Relaxed surfaces of OBa5Hg3 (P4/nmm)

Miller indices refer to the conventional cell with roughly a = 4.1 Å, c = 36.1 Å. A slab's termination, or an adsorbate's site, needn't be the most stable one. Unless it was free, the lattice is the bulk crystal's, which may come from another functional.

A (001) slab (10 Ba, 6 Hg and 2 O atoms), relaxed in RPBE with the first 12 atoms held:
18
Lattice="4.0875 0 0 0 4.0875 0 0 0 49.4349" pbc="T T F"
Ba 3.066 3.066 13.299
Hg 1.022 1.022 15.204
Ba 3.066 3.066 17.365
Hg 1.022 1.022 19.487
Ba 3.066 3.066 21.593
Hg 1.022 1.022 23.734
Ba 3.066 3.066 25.687
Ba 1.022 1.022 29.148
Hg 3.066 3.066 31.1
Ba 1.022 1.022 33.242
Hg 3.066 3.066 35.348
Ba 1.022 1.022 37.47
Ba 3.066 3.066 7.377
O 1.022 1.022 7.555
O 3.066 3.066 9.905
Ba 1.022 1.022 10.031
Hg 3.066 3.066 39.761
Ba 1.022 1.022 41.772

A (001) slab with N added as an adsorbate (20 Ba, 12 Hg, 1 N and 4 O atoms), relaxed in RPBE with the first 32 atoms held:
37
Lattice="4.0875 4.0875 0 -4.0875 4.0875 0 0 0 49.4349" pbc="T T F"
Ba -1.022 3.066 6.127
Ba 3.066 3.066 6.127
O 1.022 1.022 6.305
O 1.022 5.109 6.305
O -1.022 3.066 8.655
O 3.066 3.066 8.655
Ba 1.022 1.022 8.781
Ba 1.022 5.109 8.781
Ba -1.022 3.066 12.049
Ba 3.066 3.066 12.049
Hg 1.022 1.022 13.954
Hg 1.022 5.109 13.954
Ba -1.022 3.066 16.115
Ba 3.066 3.066 16.115
Hg 1.022 1.022 18.237
Hg 1.022 5.109 18.237
Ba -1.022 3.066 20.343
Ba 3.066 3.066 20.343
Hg 1.022 1.022 22.484
Hg 1.022 5.109 22.484
Ba -1.022 3.066 24.437
Ba 3.066 3.066 24.437
Ba 1.022 1.022 27.898
Ba 1.022 5.109 27.898
Hg -1.022 3.066 29.85
Hg 3.066 3.066 29.85
Ba 1.022 1.022 31.992
Ba 1.022 5.109 31.992
Hg -1.022 3.066 34.098
Hg 3.066 3.066 34.098
Ba 1.022 1.022 36.22
Ba 1.022 5.109 36.22
Hg -0.956 3.066 38.5
Hg 3.003 3.066 38.488
N -0.615 7.153 40.743
Ba 0.918 0.973 40.84
Ba 0.918 5.158 40.84

A (001) slab with N added as an adsorbate (20 Ba, 12 Hg, 1 N and 4 O atoms), relaxed in RPBE with the first 32 atoms held:
37
Lattice="4.0875 4.0875 0 -4.0875 4.0875 0 0 0 49.4349" pbc="T T F"
Ba -1.022 3.066 6.127
Ba 3.066 3.066 6.127
O 1.022 1.022 6.305
O 1.022 5.109 6.305
O -1.022 3.066 8.655
O 3.066 3.066 8.655
Ba 1.022 1.022 8.781
Ba 1.022 5.109 8.781
Ba -1.022 3.066 12.049
Ba 3.066 3.066 12.049
Hg 1.022 1.022 13.954
Hg 1.022 5.109 13.954
Ba -1.022 3.066 16.115
Ba 3.066 3.066 16.115
Hg 1.022 1.022 18.237
Hg 1.022 5.109 18.237
Ba -1.022 3.066 20.343
Ba 3.066 3.066 20.343
Hg 1.022 1.022 22.484
Hg 1.022 5.109 22.484
Ba -1.022 3.066 24.437
Ba 3.066 3.066 24.437
Ba 1.022 1.022 27.898
Ba 1.022 5.109 27.898
Hg -1.022 3.066 29.85
Hg 3.066 3.066 29.85
Ba 1.022 1.022 31.992
Ba 1.022 5.109 31.992
Hg -1.022 3.066 34.098
Hg 3.066 3.066 34.098
Ba 1.022 1.022 36.22
Ba 1.022 5.109 36.22
Hg 3.043 3.043 38.468
Hg -0.983 3.104 38.517
N 3.262 3.262 40.731
Ba 1.029 5.116 40.735
Ba 0.96 0.96 40.907

A (001) slab with N added as an adsorbate (20 Ba, 12 Hg, 1 N and 4 O atoms), relaxed in RPBE with the first 32 atoms held:
37
Lattice="4.0875 4.0875 0 -4.0875 4.0875 0 0 0 49.4349" pbc="T T F"
Ba -1.022 3.066 6.127
Ba 3.066 3.066 6.127
O 1.022 1.022 6.305
O 1.022 5.109 6.305
O -1.022 3.066 8.655
O 3.066 3.066 8.655
Ba 1.022 1.022 8.781
Ba 1.022 5.109 8.781
Ba -1.022 3.066 12.049
Ba 3.066 3.066 12.049
Hg 1.022 1.022 13.954
Hg 1.022 5.109 13.954
Ba -1.022 3.066 16.115
Ba 3.066 3.066 16.115
Hg 1.022 1.022 18.237
Hg 1.022 5.109 18.237
Ba -1.022 3.066 20.343
Ba 3.066 3.066 20.343
Hg 1.022 1.022 22.484
Hg 1.022 5.109 22.484
Ba -1.022 3.066 24.437
Ba 3.066 3.066 24.437
Ba 1.022 1.022 27.898
Ba 1.022 5.109 27.898
Hg -1.022 3.066 29.85
Hg 3.066 3.066 29.85
Ba 1.022 1.022 31.992
Ba 1.022 5.109 31.992
Hg -1.022 3.066 34.098
Hg 3.066 3.066 34.098
Ba 1.022 1.022 36.22
Ba 1.022 5.109 36.22
Hg -1.022 3.066 38.476
Hg 3.066 3.066 38.521
Ba 1.022 1.022 40.814
N -1.022 3.066 40.753
Ba 1.022 5.109 40.814
